Relaxed structures: Fm-3m ZrC(100) on Pmc21 AlInN2(010) [wurtzite (10-10)]

5 cells of ZrC(100) on 3 of AlInN2(010), with [011] along [100]; the film is strained by −1.2% and −3.2% in the plane and +0.9% along its normal. The learned potential PET-MAD placed the film on the substrate, for up to three pairs of terminations. DFT then relaxed up to 6 Å on each side of the interface, with the rest of the substrate held and the rest of the film rigid, and the same atoms of each slab alone.

The interface (24 Al, 25 C, 24 In, 48 N and 25 Zr atoms), relaxed in r2SCAN+rVV10:
146
Lattice="3.288 0 0 0 16.1045 0 0 0 46.08" pbc="T T F"
N 3.288 3.134 6.604
N 3.288 8.502 6.604
N 3.288 13.871 6.604
In 3.286 5.17 6.762
In 3.286 10.538 6.762
In 3.286 15.906 6.762
Al 1.645 2.661 7.387
Al 1.645 8.029 7.387
Al 1.645 13.397 7.387
N 1.642 0.783 7.626
N 1.642 6.151 7.626
N 1.642 11.519 7.626
N 1.643 3.475 9.152
N 1.643 8.843 9.152
N 1.643 14.212 9.152
Al 1.644 5.346 9.367
Al 1.644 10.714 9.367
Al 1.644 16.082 9.367
N 3.287 0.509 10.182
In 3.287 2.694 10.246
N 3.287 5.878 10.182
In 3.287 8.062 10.246
N 3.287 11.246 10.182
In 3.287 13.43 10.246
In 0 5.364 12.277
In 0 10.732 12.277
In 0 16.101 12.277
N 0 3.183 12.356
N 0 8.551 12.356
N 0 13.919 12.356
Al 1.644 2.673 13.22
Al 1.644 8.041 13.22
Al 1.644 13.409 13.22
N 1.644 0.796 13.373
N 1.644 6.164 13.373
N 1.644 11.533 13.373
N 1.644 3.481 14.916
N 1.644 8.849 14.916
N 1.644 14.217 14.916
Al 1.644 5.357 15.069
Al 1.644 10.725 15.069
Al 1.644 16.093 15.069
N 0 0.499 15.932
N 0 5.867 15.932
N 0 11.235 15.932
In 0 2.68 16.012
In 0 8.048 16.012
In 0 13.416 16.012
In 0 5.364 18.039
In 0 10.732 18.039
In 0 16.101 18.039
N 0 3.183 18.119
N 0 8.551 18.119
N 0 13.919 18.119
Al 1.644 2.673 18.982
Al 1.644 8.041 18.982
Al 1.644 13.409 18.982
N 1.644 0.796 19.135
N 1.644 6.164 19.135
N 1.644 11.533 19.135
N 1.644 3.481 20.678
N 1.644 8.849 20.678
N 1.644 14.217 20.678
Al 1.644 5.357 20.831
Al 1.644 10.725 20.831
Al 1.644 16.093 20.831
N 0 0.499 21.694
N 0 5.867 21.694
N 0 11.235 21.694
In 0 2.68 21.774
In 0 8.048 21.774
In 0 13.416 21.774
In 3.287 0.05 23.813
In 0 5.391 23.837
In 3.287 10.72 23.805
N 0.009 13.967 23.842
N 0.018 3.203 23.895
N 0.018 8.543 23.853
Al 1.654 13.425 24.638
Al 1.663 8.028 24.697
Al 1.664 2.72 24.757
N 1.642 0.833 24.934
N 1.641 11.569 24.876
N 1.642 6.163 24.959
N 1.689 8.925 26.322
N 1.669 14.208 26.338
N 1.689 3.531 26.5
Al 1.639 10.76 26.605
Al 1.631 16.058 26.617
Al 1.633 5.46 26.763
In 0.036 13.318 27.296
In 0.062 2.54 27.448
In 0.059 8.195 27.42
N 3.267 0.402 27.481
N 3.272 11.174 27.502
N 3.265 6.05 27.595
Zr 3.158 0.321 29.725
C 1.483 8.415 29.751
C 1.486 2.014 29.891
Zr 3.147 6.682 29.89
Zr 3.152 10.094 29.928
C 1.493 14.801 29.96
Zr 3.127 3.593 30.219
C 1.498 5.139 30.164
C 1.502 11.661 30.173
Zr 3.133 13.209 30.236
Zr 1.489 8.396 32.346
C 3.139 9.988 32.344
C 3.136 0.353 32.366
Zr 1.488 1.925 32.401
C 3.135 3.551 32.414
Zr 1.491 5.216 32.427
C 3.137 6.808 32.366
Zr 1.493 11.588 32.432
C 3.137 13.248 32.428
Zr 1.491 14.882 32.402
Zr 3.136 0.35 34.77
C 1.492 1.961 34.77
Zr 3.136 3.571 34.77
C 1.492 5.181 34.77
Zr 3.136 6.792 34.77
C 1.492 8.402 34.77
Zr 3.136 10.013 34.77
C 1.492 11.623 34.77
Zr 3.136 13.234 34.77
C 1.492 14.844 34.77
Zr 1.49 1.962 37.107
Zr 1.49 5.183 37.107
Zr 1.49 8.404 37.107
Zr 1.49 11.624 37.107
Zr 1.49 14.845 37.107
C 3.132 0.349 37.15
C 3.132 3.57 37.15
C 3.132 6.79 37.15
C 3.132 10.011 37.15
C 3.132 13.232 37.15
Zr 3.133 0.349 39.428
Zr 3.133 3.57 39.428
Zr 3.133 6.791 39.428
Zr 3.133 10.012 39.428
Zr 3.133 13.233 39.428
C 1.49 1.958 39.51
C 1.49 5.179 39.51
C 1.49 8.4 39.51
C 1.49 11.621 39.51
C 1.49 14.842 39.51

The strained slab of Fm-3m ZrC(100) alone (25 C and 25 Zr atoms), relaxed in r2SCAN+rVV10:
50
Lattice="3.288 0 0 0 16.1045 0 0 0 23.04" pbc="T T F"
Zr 3.154 0.389 6.846
C 1.511 1.999 6.774
Zr 3.154 3.61 6.846
C 1.511 5.22 6.775
Zr 3.154 6.831 6.846
C 1.51 8.441 6.774
Zr 3.154 10.052 6.846
C 1.51 11.662 6.775
Zr 3.154 13.273 6.846
C 1.51 14.883 6.774
C 3.155 0.389 9.124
C 3.155 3.61 9.124
C 3.155 6.831 9.124
C 3.155 10.052 9.124
C 3.155 13.273 9.124
Zr 1.511 2 9.164
Zr 1.511 5.221 9.164
Zr 1.511 8.442 9.164
Zr 1.511 11.663 9.164
Zr 1.511 14.883 9.164
Zr 3.154 0.389 11.52
C 1.51 2 11.52
Zr 3.154 3.61 11.52
C 1.51 5.221 11.52
Zr 3.154 6.831 11.52
C 1.51 8.442 11.52
Zr 3.154 10.052 11.52
C 1.51 11.662 11.52
Zr 3.154 13.273 11.52
C 1.51 14.883 11.52
C 3.151 0.388 13.9
Zr 1.509 2.001 13.858
C 3.151 3.609 13.9
Zr 1.509 5.222 13.858
C 3.151 6.83 13.9
Zr 1.509 8.443 13.858
C 3.151 10.051 13.9
Zr 1.509 11.664 13.858
C 3.151 13.271 13.9
Zr 1.509 14.885 13.858
Zr 3.152 0.388 16.178
Zr 3.152 3.609 16.178
Zr 3.152 6.83 16.178
Zr 3.152 10.051 16.178
Zr 3.152 13.272 16.178
C 1.509 1.998 16.261
C 1.509 5.218 16.261
C 1.509 8.439 16.261
C 1.509 11.66 16.261
C 1.509 14.881 16.261
